Relaxed structures: Pm-3m ThTe(111) on Fm-3m Li2O(111)

1 cell of ThTe(111) on 3 of Li2O(111), with [1-10] along [1-21]; the film is strained by +2.6% and +2.6% in the plane and −1.6% along its normal. The learned potential PET-MAD placed the film on the substrate, for up to three pairs of terminations. DFT then relaxed up to 6 Å on each side of the interface, with the rest of the substrate held and the rest of the film rigid, and the same atoms of each slab alone.

The interface (42 Li, 21 O, 6 Te and 6 Th atoms), relaxed in r2SCAN+rVV10:
75
Lattice="0 5.5906 0 -4.8416 -2.7953 0 0 0 44.8" pbc="T T F"
Li -4.84 -0.934 6.986
Li -3.226 1.861 6.986
Li -1.612 4.657 6.986
O -3.225 -0.001 7.613
O -4.839 2.794 7.613
O -1.611 2.794 7.613
Li -4.837 0.932 8.272
Li -1.61 0.932 8.272
Li -3.223 3.727 8.272
Li -3.227 -0.002 9.584
Li -1.614 2.793 9.584
Li 0 5.588 9.584
O -4.837 0.931 10.241
O -1.609 0.931 10.241
O -3.223 3.726 10.241
Li -4.84 -0.934 10.887
Li -3.227 1.862 10.887
Li -1.613 4.657 10.887
Li -3.228 -1.864 12.193
Li -1.614 0.932 12.193
Li 0 3.727 12.193
O -1.614 -0.932 12.852
O -3.228 1.863 12.852
O 0 1.864 12.852
Li -3.228 0 13.511
Li 0 0 13.511
Li -1.614 2.795 13.511
Li -1.614 -0.932 14.828
Li -3.228 1.863 14.828
Li 0 1.864 14.828
O -3.228 0 15.487
O 0 0 15.487
O -1.614 2.795 15.487
Li -3.228 -1.864 16.146
Li -1.614 0.932 16.146
Li 0 3.727 16.146
Li -3.228 0 17.464
Li 0 0 17.464
Li -1.614 2.795 17.464
O -3.228 -1.863 18.123
O -1.614 0.932 18.123
O 0 3.727 18.123
Li -1.614 -0.932 18.781
Li -3.228 1.863 18.781
Li 0 1.864 18.781
Li -1.563 0.957 20.096
Li -3.231 3.671 20.096
Li -0.046 3.759 20.095
O -4.808 -0.918 20.754
O -1.641 -0.909 20.754
O -3.232 1.829 20.754
Li -3.227 0.001 21.151
Li -1.611 2.798 21.448
Li 0 0 21.477
Li -4.753 -0.889 22.807
Li -1.696 -0.875 22.812
Li -3.229 1.769 22.805
O -1.611 2.798 23.287
O -4.839 -2.793 23.361
O -3.226 0.007 23.989
Li -1.255 1.198 24.315
Li -3.179 3.281 24.316
Li -0.395 3.905 24.307
Th -3.224 -0.007 26.256
Te -0.003 5.568 27.032
Th -1.619 2.77 28.184
Te -3.222 -0.008 29.415
Th -4.837 2.784 30.331
Te -1.609 2.784 31.517
Th -3.223 -0.012 32.612
Te -4.837 2.786 33.704
Th -1.615 2.783 34.791
Te -3.225 -0.011 35.828
Th -0.001 5.575 36.883
Te -1.611 2.784 37.996

The strained slab of Pm-3m ThTe(111) alone (6 Te and 6 Th atoms), relaxed in r2SCAN+rVV10:
12
Lattice="0 5.5906 0 -4.8416 -2.7953 0 0 0 25.6" pbc="T T F"
Th -3.213 -0.001 6.918
Te -4.835 2.783 7.558
Th -1.603 2.79 8.799
Te -3.213 0.002 9.975
Th -4.828 2.796 10.94
Te -1.6 2.798 12.092
Th -3.213 0.003 13.187
Te -4.828 2.8 14.279
Th -1.605 2.797 15.366
Te -3.215 0.003 16.403
Th -4.834 2.794 17.458
Te -1.602 2.798 18.571

The interface (42 Li, 21 O, 6 Te and 6 Th atoms), relaxed in r2SCAN+rVV10:
75
Lattice="0 5.5906 0 -4.8416 -2.7953 0 0 0 44.8" pbc="T T F"
Li -4.84 -0.934 6.932
Li -3.226 1.861 6.932
Li -1.612 4.657 6.932
O -3.225 -0.001 7.56
O -4.839 2.794 7.56
O -1.611 2.794 7.56
Li -4.837 0.932 8.218
Li -1.61 0.932 8.218
Li -3.223 3.727 8.218
Li -3.227 -0.002 9.53
Li -1.614 2.793 9.53
Li 0 5.588 9.53
O -4.837 0.931 10.187
O -1.609 0.931 10.187
O -3.223 3.726 10.187
Li -4.84 -0.934 10.834
Li -3.227 1.862 10.834
Li -1.613 4.657 10.834
Li -3.228 -1.864 12.139
Li -1.614 0.932 12.139
Li 0 3.727 12.139
O -1.614 -0.932 12.798
O -3.228 1.863 12.798
O 0 1.864 12.798
Li -3.228 0 13.457
Li 0 0 13.457
Li -1.614 2.795 13.457
Li -1.614 -0.932 14.775
Li -3.228 1.863 14.775
Li 0 1.864 14.775
O -3.228 0 15.433
O 0 0 15.433
O -1.614 2.795 15.433
Li -3.228 -1.864 16.092
Li -1.614 0.932 16.092
Li 0 3.727 16.092
Li -3.228 0 17.41
Li 0 0 17.41
Li -1.614 2.795 17.41
O -3.228 -1.863 18.069
O -1.614 0.932 18.069
O 0 3.727 18.069
Li -1.614 -0.932 18.728
Li -3.228 1.863 18.728
Li 0 1.864 18.728
Li -4.838 0.927 20.042
Li -1.615 0.926 20.042
Li -3.227 3.726 20.043
O -3.213 1.86 20.7
O -0.007 1.869 20.7
O -1.617 4.641 20.7
Li -4.84 2.789 21.341
Li -1.611 2.787 21.348
Li -3.226 -0.007 21.363
Li -4.839 -0.946 22.688
Li -3.226 1.856 22.689
Li -1.608 4.646 22.686
O -4.839 2.784 23.245
O -3.224 -0.014 23.329
O -1.608 2.778 23.47
Li -3.258 -1.86 24.003
Li -4.805 0.94 23.998
Li -1.606 0.872 23.992
Te -4.794 2.701 26.412
Th -1.563 2.708 27.367
Te -3.176 -0.105 28.523
Th -4.79 2.683 29.565
Te -1.56 2.683 30.64
Th -3.169 -0.111 31.767
Te -4.783 2.684 32.862
Th -1.563 2.685 34.012
Te -3.173 -0.108 34.927
Th -4.788 2.691 36.095
Te -1.56 2.685 37.407
Th -3.174 -0.113 37.929

The strained slab of Pm-3m ThTe(111) alone (6 Te and 6 Th atoms), relaxed in r2SCAN+rVV10:
12
Lattice="0 5.5906 0 -4.8416 -2.7953 0 0 0 25.6" pbc="T T F"
Te -4.737 2.549 6.983
Th -1.505 2.555 8.072
Te -3.125 -0.248 9.176
Th -4.744 2.538 10.185
Te -1.512 2.547 11.297
Th -3.123 -0.244 12.403
Te -4.737 2.552 13.497
Th -1.517 2.552 14.648
Te -3.127 -0.241 15.563
Th -4.742 2.558 16.731
Te -1.514 2.552 18.042
Th -3.128 -0.246 18.565
